Relaxed structures from a DFT study of these cases:
- a 2-atom Au cluster on bare GaN(10-10)
- a single Au adatom on bare GaN(10-10)
- a 3-atom Au cluster on bare GaN(10-10)
- a 4-atom Au cluster on bare GaN(10-10)
- a 5-atom Au cluster on bare GaN(10-10)
- a 6-atom Au cluster on bare GaN(10-10)

They can include metastable forms and reference structures, such as a clean host or a free molecule. Learned potentials proposed many of the starting structures, and made any amorphous part.

A slab (Au6Ga48N48), relaxed in PBEsol with the first 48 atoms held:
102
Lattice="10.8451 0 0 -4.9375 9.0948 0 0 0 27.6" pbc="T T F"
N 8.517 0.959 2
N 0.464 2.475 2
N 3.256 3.991 2
N 6.048 5.507 2
N -2.005 7.022 2
N 0.787 8.538 2
Ga 1.319 0.9 2.248
Ga 4.111 2.416 2.248
Ga 6.903 3.932 2.248
Ga -1.15 5.448 2.248
Ga 1.642 6.964 2.248
Ga 4.434 8.479 2.248
Ga 6.825 0.746 2.797
Ga -1.228 2.262 2.797
Ga 1.564 3.778 2.797
Ga 4.356 5.293 2.797
Ga -3.697 6.809 2.797
Ga -0.904 8.325 2.797
N 3.105 0.939 2.882
N 5.898 2.455 2.882
N -2.156 3.97 2.882
N 0.637 5.486 2.882
N 3.429 7.002 2.882
N -4.624 8.518 2.882
N 7.118 0.207 4.729
N -0.935 1.723 4.729
N 1.857 3.238 4.729
N 4.649 4.754 4.729
N -3.404 6.27 4.729
N -0.612 7.786 4.729
Ga -0.011 0.02 4.779
Ga 2.781 1.536 4.779
Ga 5.573 3.052 4.779
Ga -2.48 4.567 4.779
Ga 0.312 6.083 4.779
Ga 3.105 7.599 4.779
N 1.699 0.199 5.649
Ga 8.215 1.514 5.622
N 4.491 1.715 5.649
Ga 0.162 3.03 5.622
N 7.284 3.231 5.649
Ga 2.955 4.546 5.622
N -0.77 4.747 5.649
Ga 5.747 6.062 5.622
N 2.023 6.263 5.649
Ga -2.306 7.578 5.622
N 4.815 7.778 5.649
Ga 0.486 9.093 5.622
Ga 1.388 0.749 7.517
N 8.517 0.963 7.478
Ga 4.186 2.28 7.511
N 0.459 2.47 7.488
Ga 6.989 3.797 7.514
N 3.271 4.004 7.504
Ga -1.091 5.308 7.512
N 6.059 5.507 7.475
Ga 1.72 6.82 7.496
N -2.014 7.024 7.475
Ga 4.517 8.345 7.506
N 0.782 8.529 7.454
Ga 6.785 0.782 8.335
N 3.082 0.969 8.406
Ga 9.597 2.281 8.377
N 5.883 2.502 8.405
Ga 1.558 3.795 8.354
Ga 4.391 5.321 8.411
N 0.619 5.493 8.393
Ga 7.129 6.829 8.387
N 3.434 7.008 8.377
Ga -0.922 8.36 8.353
N -2.164 3.993 8.467
N 6.196 8.542 8.453
N 7.096 0.153 10.131
N 7.425 6.249 10.217
Ga 3.097 7.549 10.233
N -0.595 7.772 10.184
Ga 2.818 1.478 10.333
N -0.905 1.695 10.273
Ga 5.59 3.018 10.331
N 1.876 3.205 10.272
N 4.723 4.778 10.331
Ga 0.349 6.086 10.262
Ga 8.324 4.535 10.383
Ga -4.909 9.069 10.372
Ga 0.108 3.144 10.918
Ga 2.921 4.675 10.885
Ga 5.374 0.085 11.034
Ga 8.164 1.505 10.973
Ga -2.337 7.624 10.992
N 4.496 1.72 11.13
N 2.028 6.246 11.107
N 1.725 0.187 11.195
N 7.288 3.155 11.197
N -0.761 4.757 11.213
N 4.751 7.805 11.226
Ga 5.769 6.157 11.304
Au 3.498 8.626 12.765
Au -0.862 6.119 12.858
Au 6.825 1.633 13.115
Au 7.148 6.221 13.331
Au 0.749 8.347 13.435
Au -1.958 8.434 13.361

A slab (Au6Ga48N48), relaxed in rev-vdW-DF2 with the first 48 atoms held:
102
Lattice="10.8451 0 0 -4.9375 9.0948 0 0 0 27.6" pbc="T T F"
N 8.517 0.959 2
N 0.464 2.475 2
N 3.256 3.991 2
N 6.048 5.507 2
N -2.005 7.022 2
N 0.787 8.538 2
Ga 1.319 0.9 2.248
Ga 4.111 2.416 2.248
Ga 6.903 3.932 2.248
Ga -1.15 5.448 2.248
Ga 1.642 6.964 2.248
Ga 4.434 8.479 2.248
Ga 6.825 0.746 2.797
Ga -1.228 2.262 2.797
Ga 1.564 3.778 2.797
Ga 4.356 5.293 2.797
Ga -3.697 6.809 2.797
Ga -0.904 8.325 2.797
N 3.105 0.939 2.882
N 5.898 2.455 2.882
N -2.156 3.97 2.882
N 0.637 5.486 2.882
N 3.429 7.002 2.882
N -4.624 8.518 2.882
N 7.118 0.207 4.729
N -0.935 1.723 4.729
N 1.857 3.238 4.729
N 4.649 4.754 4.729
N -3.404 6.27 4.729
N -0.612 7.786 4.729
Ga -0.011 0.02 4.779
Ga 2.781 1.536 4.779
Ga 5.573 3.052 4.779
Ga -2.48 4.567 4.779
Ga 0.312 6.083 4.779
Ga 3.105 7.599 4.779
N 1.699 0.199 5.649
Ga 8.215 1.514 5.622
N 4.491 1.715 5.649
Ga 0.162 3.03 5.622
N 7.284 3.231 5.649
Ga 2.955 4.546 5.622
N -0.77 4.747 5.649
Ga 5.747 6.062 5.622
N 2.023 6.263 5.649
Ga -2.306 7.578 5.622
N 4.815 7.778 5.649
Ga 0.486 9.093 5.622
Ga 1.392 0.746 7.535
N 8.516 0.963 7.494
Ga 4.188 2.276 7.529
N 0.46 2.47 7.502
Ga 6.989 3.792 7.532
N 3.27 4.003 7.517
Ga -1.088 5.306 7.528
N 6.059 5.508 7.492
Ga 1.721 6.818 7.513
N -2.014 7.024 7.492
Ga 4.518 8.341 7.523
N 0.782 8.531 7.473
Ga 6.789 0.775 8.377
N 3.084 0.969 8.444
Ga 9.599 2.279 8.407
N 5.882 2.498 8.443
Ga 1.559 3.792 8.388
Ga 4.389 5.316 8.441
N 0.62 5.495 8.43
Ga 7.133 6.825 8.427
N 3.431 7.01 8.414
Ga -0.919 8.354 8.394
N -2.164 3.996 8.495
N 6.197 8.541 8.481
N 7.098 0.156 10.195
N -0.596 7.771 10.244
N -0.91 1.694 10.314
N 1.876 3.208 10.317
Ga 0.352 6.08 10.313
N 7.427 6.254 10.278
Ga 3.101 7.547 10.284
Ga 2.819 1.478 10.385
Ga 5.588 3.016 10.38
Ga 8.331 4.536 10.421
N 4.719 4.777 10.371
Ga -4.91 9.066 10.409
Ga 0.115 3.125 11.004
Ga 2.924 4.67 10.975
Ga 5.377 0.082 11.112
Ga 8.165 1.509 11.05
Ga -2.336 7.627 11.08
N 4.494 1.722 11.206
N 2.027 6.252 11.183
N 1.715 0.193 11.255
N 7.29 3.166 11.25
N -0.758 4.753 11.273
N 4.758 7.797 11.276
Ga 5.769 6.14 11.369
Au 3.561 8.643 12.881
Au -0.877 6.088 12.976
Au 6.874 1.676 13.269
Au 7.058 6.149 13.477
Au -1.986 8.419 13.506
Au 0.762 8.359 13.551

A slab (Au6Ga48N48), relaxed in PBEsol with the first 48 atoms held:
102
Lattice="10.8451 0 0 -4.9375 9.0948 0 0 0 27.6" pbc="T T F"
N 8.517 0.959 2
N 0.464 2.475 2
N 3.256 3.991 2
N 6.048 5.507 2
N -2.005 7.022 2
N 0.787 8.538 2
Ga 1.319 0.9 2.248
Ga 4.111 2.416 2.248
Ga 6.903 3.932 2.248
Ga -1.15 5.448 2.248
Ga 1.642 6.964 2.248
Ga 4.434 8.479 2.248
Ga 6.825 0.746 2.797
Ga -1.228 2.262 2.797
Ga 1.564 3.778 2.797
Ga 4.356 5.293 2.797
Ga -3.697 6.809 2.797
Ga -0.904 8.325 2.797
N 3.105 0.939 2.882
N 5.898 2.455 2.882
N -2.156 3.97 2.882
N 0.637 5.486 2.882
N 3.429 7.002 2.882
N -4.624 8.518 2.882
N 7.118 0.207 4.729
N -0.935 1.723 4.729
N 1.857 3.238 4.729
N 4.649 4.754 4.729
N -3.404 6.27 4.729
N -0.612 7.786 4.729
Ga -0.011 0.02 4.779
Ga 2.781 1.536 4.779
Ga 5.573 3.052 4.779
Ga -2.48 4.567 4.779
Ga 0.312 6.083 4.779
Ga 3.105 7.599 4.779
N 1.699 0.199 5.649
Ga 8.215 1.514 5.622
N 4.491 1.715 5.649
Ga 0.162 3.03 5.622
N 7.284 3.231 5.649
Ga 2.955 4.546 5.622
N -0.77 4.747 5.649
Ga 5.747 6.062 5.622
N 2.023 6.263 5.649
Ga -2.306 7.578 5.622
N 4.815 7.778 5.649
Ga 0.486 9.093 5.622
Ga 1.408 0.76 7.508
N 8.517 0.961 7.487
Ga 4.178 2.276 7.501
N 0.478 2.482 7.492
Ga 6.98 3.8 7.5
N 3.255 3.993 7.476
Ga -1.072 5.317 7.508
N 6.055 5.511 7.466
Ga 1.709 6.818 7.508
N -2.014 7.022 7.493
Ga 4.512 8.341 7.499
N 0.765 8.527 7.493
Ga 6.803 0.758 8.352
N 3.102 0.969 8.429
Ga -1.237 2.297 8.352
N 5.885 2.463 8.381
Ga 1.571 3.816 8.396
N -2.162 4 8.408
Ga 4.345 5.335 8.352
N 0.616 5.509 8.43
Ga 7.128 6.826 8.409
N 3.411 7.039 8.394
Ga -0.944 8.334 8.415
N -4.637 8.541 8.385
N -0.903 1.688 10.245
Ga 5.616 3.047 10.247
N 4.673 4.746 10.158
N 7.114 0.161 10.262
Ga 2.769 1.475 10.339
N 1.896 3.22 10.287
Ga 8.35 4.544 10.303
Ga 0.375 6.067 10.345
N 7.413 6.248 10.259
Ga 3.082 7.517 10.294
N -0.632 7.754 10.308
Ga -4.864 9.083 10.265
Ga 5.343 0.098 10.935
Ga 8.161 1.614 10.9
Ga 0.132 3.117 10.921
N 7.296 3.197 11.105
Ga 2.985 4.622 11.119
Ga 5.698 6.059 11.129
N 4.816 7.786 11.053
N 1.699 0.188 11.16
N 4.49 1.729 11.191
N -0.751 4.721 11.176
N 2.052 6.221 11.168
Ga -2.406 7.618 11.245
Au 4.452 3.245 12.73
Au -1.631 5.793 12.794
Au 4.845 8.191 13.059
Au 5.163 5.521 13.613
Au -3.467 7.181 13.865
Au 5.345 7.721 15.524

A slab (Au6Ga48N48), relaxed in rev-vdW-DF2 with the first 48 atoms held:
102
Lattice="10.8451 0 0 -4.9375 9.0948 0 0 0 27.6" pbc="T T F"
N 8.517 0.959 2
N 0.464 2.475 2
N 3.256 3.991 2
N 6.048 5.507 2
N -2.005 7.022 2
N 0.787 8.538 2
Ga 1.319 0.9 2.248
Ga 4.111 2.416 2.248
Ga 6.903 3.932 2.248
Ga -1.15 5.448 2.248
Ga 1.642 6.964 2.248
Ga 4.434 8.479 2.248
Ga 6.825 0.746 2.797
Ga -1.228 2.262 2.797
Ga 1.564 3.778 2.797
Ga 4.356 5.293 2.797
Ga -3.697 6.809 2.797
Ga -0.904 8.325 2.797
N 3.105 0.939 2.882
N 5.898 2.455 2.882
N -2.156 3.97 2.882
N 0.637 5.486 2.882
N 3.429 7.002 2.882
N -4.624 8.518 2.882
N 7.118 0.207 4.729
N -0.935 1.723 4.729
N 1.857 3.238 4.729
N 4.649 4.754 4.729
N -3.404 6.27 4.729
N -0.612 7.786 4.729
Ga -0.011 0.02 4.779
Ga 2.781 1.536 4.779
Ga 5.573 3.052 4.779
Ga -2.48 4.567 4.779
Ga 0.312 6.083 4.779
Ga 3.105 7.599 4.779
N 1.699 0.199 5.649
Ga 8.215 1.514 5.622
N 4.491 1.715 5.649
Ga 0.162 3.03 5.622
N 7.284 3.231 5.649
Ga 2.955 4.546 5.622
N -0.77 4.747 5.649
Ga 5.747 6.062 5.622
N 2.023 6.263 5.649
Ga -2.306 7.578 5.622
N 4.815 7.778 5.649
Ga 0.486 9.093 5.622
Ga 1.408 0.757 7.526
N 8.518 0.961 7.502
Ga 4.18 2.272 7.52
N 0.476 2.482 7.507
Ga 6.983 3.795 7.519
N 3.252 3.992 7.491
Ga -1.07 5.312 7.528
N 6.054 5.511 7.482
Ga 1.711 6.814 7.529
N -2.011 7.024 7.505
Ga 4.513 8.336 7.519
N 0.769 8.529 7.507
Ga 6.809 0.753 8.389
Ga -1.234 2.291 8.391
N 5.886 2.462 8.417
Ga 1.569 3.81 8.429
N -2.161 3.998 8.445
Ga 4.346 5.328 8.386
Ga 7.133 6.823 8.435
N 3.41 7.037 8.434
Ga -0.937 8.333 8.443
N -4.637 8.541 8.423
N 3.101 0.97 8.466
N 0.615 5.509 8.472
N 4.669 4.739 10.207
N 7.115 0.163 10.312
N -0.903 1.693 10.296
Ga 5.619 3.038 10.296
N 1.888 3.222 10.337
N 7.428 6.249 10.298
N -0.624 7.756 10.347
Ga -4.87 9.077 10.32
Ga 2.767 1.475 10.39
Ga 8.355 4.536 10.354
Ga 0.373 6.061 10.403
Ga 3.086 7.516 10.353
Ga 5.35 0.093 11.023
Ga 8.169 1.601 11.007
Ga 0.126 3.118 11.02
N 4.817 7.774 11.13
N 1.698 0.188 11.229
N 7.295 3.197 11.179
Ga 2.981 4.619 11.185
Ga 5.709 6.058 11.169
N 2.047 6.227 11.248
N 4.487 1.735 11.261
N -0.767 4.735 11.271
Ga -2.391 7.619 11.285
Au 4.467 3.264 12.851
Au -1.675 5.834 12.931
Au 4.873 8.289 13.14
Au 5.444 5.516 13.645
Au -3.4 7.328 14.118
Au 5.521 8.477 15.616
